Relaxed structures: P63mc InN(11-20) on P42/mnm MnO2(110)

1 cell of InN(11-20) on 2 of MnO2(110), with [0001] along [001]; the film is strained by +1.0% and +0.0% in the plane and −0.4% along its normal. The learned potential PET-MAD placed the film on the substrate, for up to three pairs of terminations. DFT then relaxed up to 6 Å on each side of the interface, with the rest of the substrate held and the rest of the film rigid, and the same atoms of each slab alone.

The interface (26 In, 28 Mn, 26 N and 56 O atoms), relaxed in r2SCAN+rVV10:
136
Lattice="5.7249 0 0 0 6.1953 0 0 0 57.6" pbc="T T F"
O 1.429 0.004 7.04
O 4.291 0.004 7.04
O 0 1.947 8.145
O 2.863 1.947 8.145
O 2.861 4.243 8.138
O 5.724 4.243 8.138
Mn 2.861 6.193 8.118
Mn 5.723 6.193 8.118
Mn 1.431 3.096 8.437
Mn 4.293 3.096 8.437
O 1.431 6.192 9.485
O 4.293 6.192 9.485
O 1.431 3.098 10.233
O 4.293 3.098 10.233
O -0.001 1.22 11.413
O 2.862 1.22 11.413
O 0 4.974 11.417
O 2.862 4.974 11.417
Mn 1.431 6.194 11.358
Mn 4.293 6.194 11.358
Mn 0 3.097 11.474
Mn 2.862 3.097 11.474
O 1.431 3.098 12.637
O 4.294 3.098 12.637
O 1.431 0 13.311
O 4.294 0 13.311
Mn 0 0 14.523
Mn 2.862 0 14.523
O 0 1.886 14.523
O 2.862 1.886 14.523
Mn 1.431 3.098 14.523
Mn 4.294 3.098 14.523
O 0 4.309 14.523
O 2.862 4.309 14.523
O 1.431 0 15.734
O 4.294 0 15.734
O 1.431 3.098 16.409
O 4.294 3.098 16.409
Mn 1.431 0 17.62
Mn 4.294 0 17.62
O 0 1.212 17.62
O 2.862 1.212 17.62
Mn 0 3.098 17.62
Mn 2.862 3.098 17.62
O 0 4.984 17.62
O 2.862 4.984 17.62
O 1.431 3.098 18.832
O 4.294 3.098 18.832
O 1.431 0 19.506
O 4.294 0 19.506
Mn 0 0 20.718
Mn 2.862 0 20.718
O 0 1.886 20.718
O 2.862 1.886 20.718
Mn 1.431 3.098 20.718
Mn 4.294 3.098 20.718
O 0 4.309 20.718
O 2.862 4.309 20.718
O 1.431 0 21.93
O 4.294 0 21.93
O 1.431 3.098 22.604
O 4.294 3.098 22.604
Mn 1.429 0.005 23.813
O 2.867 1.206 23.808
O 5.718 1.205 23.813
Mn 2.872 3.094 23.806
Mn 5.716 3.092 23.809
O 0.001 4.984 23.846
O 2.859 4.985 23.848
Mn 4.292 6.192 23.817
O 1.435 3.056 24.944
O 4.298 3.082 25.07
O 4.287 0.036 25.727
O 1.426 0.081 25.732
Mn 1.46 3.042 26.802
Mn 5.72 0.055 26.948
Mn 2.853 6.16 26.934
Mn 4.312 3.201 27.035
O 0.058 4.336 26.966
O 2.837 4.311 26.952
O 5.721 1.915 27.12
O 2.905 1.887 27.164
O 1.405 6.06 28.214
O 4.276 6.182 28.171
N 4.417 3.524 29.124
In 0.729 4.126 29.302
In 3.651 1.594 29.45
N 1.612 2.191 29.759
In 3.645 4.703 30.885
N 4.364 0.527 31.142
In 0.771 0.747 31.092
N 1.504 4.928 31.105
N 4.333 3.722 32.728
In 3.647 1.669 32.831
In 0.785 3.768 32.787
N 1.49 1.736 32.868
In 0.801 0.618 34.559
N 4.355 0.62 34.56
N 1.492 4.763 34.559
In 3.664 4.764 34.56
N 1.492 1.665 36.321
In 3.664 1.667 36.322
In 0.801 3.716 36.321
N 4.355 3.718 36.322
In 0.801 0.618 38.083
N 4.355 0.62 38.084
N 1.492 4.763 38.083
In 3.664 4.764 38.084
N 1.492 1.665 39.846
In 3.664 1.667 39.847
In 0.801 3.716 39.846
N 4.355 3.718 39.846
In 0.801 0.618 41.608
N 4.355 0.62 41.609
N 1.492 4.763 41.608
In 3.664 4.764 41.609
N 1.492 1.665 43.37
In 3.664 1.667 43.371
In 0.801 3.716 43.37
N 4.355 3.718 43.371
In 0.801 0.618 45.132
N 4.355 0.62 45.133
N 1.492 4.763 45.133
In 3.664 4.764 45.133
N 1.482 1.655 46.903
In 3.655 1.674 46.864
In 0.792 3.707 46.863
N 4.344 3.727 46.903
In 0.8 0.593 48.697
N 4.359 0.625 48.652
N 1.496 4.756 48.651
In 3.662 4.788 48.695
In 3.532 1.867 50.183
In 0.668 3.511 50.18
N 1.504 1.625 50.432
N 4.367 3.753 50.428

The strained slab of P63mc InN(11-20) alone (26 In and 26 N atoms), relaxed in r2SCAN+rVV10:
52
Lattice="5.7249 0 0 0 6.1953 0 0 0 34.56" pbc="T T F"
N 1.507 1.576 6.695
N 4.37 3.693 6.697
In 3.546 1.797 6.923
In 0.683 3.473 6.924
In 0.813 0.544 8.431
In 3.676 4.726 8.432
N 4.373 0.564 8.474
N 1.511 4.706 8.473
N 1.5 1.6 10.23
N 4.362 3.671 10.231
In 3.672 1.618 10.252
In 0.809 3.653 10.252
In 0.817 0.563 11.992
N 4.371 0.565 11.993
N 1.509 4.707 11.993
In 3.68 4.709 11.993
N 1.509 1.61 13.755
In 3.68 1.611 13.756
In 0.817 3.661 13.755
N 4.371 3.663 13.756
In 0.817 0.563 15.517
N 4.371 0.565 15.518
N 1.509 4.707 15.517
In 3.68 4.709 15.518
N 1.509 1.61 17.279
In 3.68 1.611 17.28
In 0.817 3.661 17.279
N 4.371 3.663 17.28
In 0.817 0.563 19.042
N 4.371 0.565 19.043
N 1.509 4.707 19.042
In 3.68 4.709 19.043
N 1.509 1.61 20.804
In 3.68 1.611 20.805
In 0.817 3.661 20.804
N 4.371 3.663 20.805
In 0.817 0.563 22.566
N 4.371 0.565 22.567
N 1.509 4.707 22.566
In 3.68 4.709 22.567
N 1.499 1.599 24.337
In 3.672 1.619 24.298
In 0.809 3.652 24.297
N 4.36 3.672 24.336
In 0.816 0.537 26.131
N 4.375 0.57 26.086
N 1.512 4.701 26.085
In 3.679 4.733 26.129
In 3.548 1.812 27.617
In 0.685 3.456 27.613
N 1.52 1.57 27.866
N 4.383 3.697 27.862
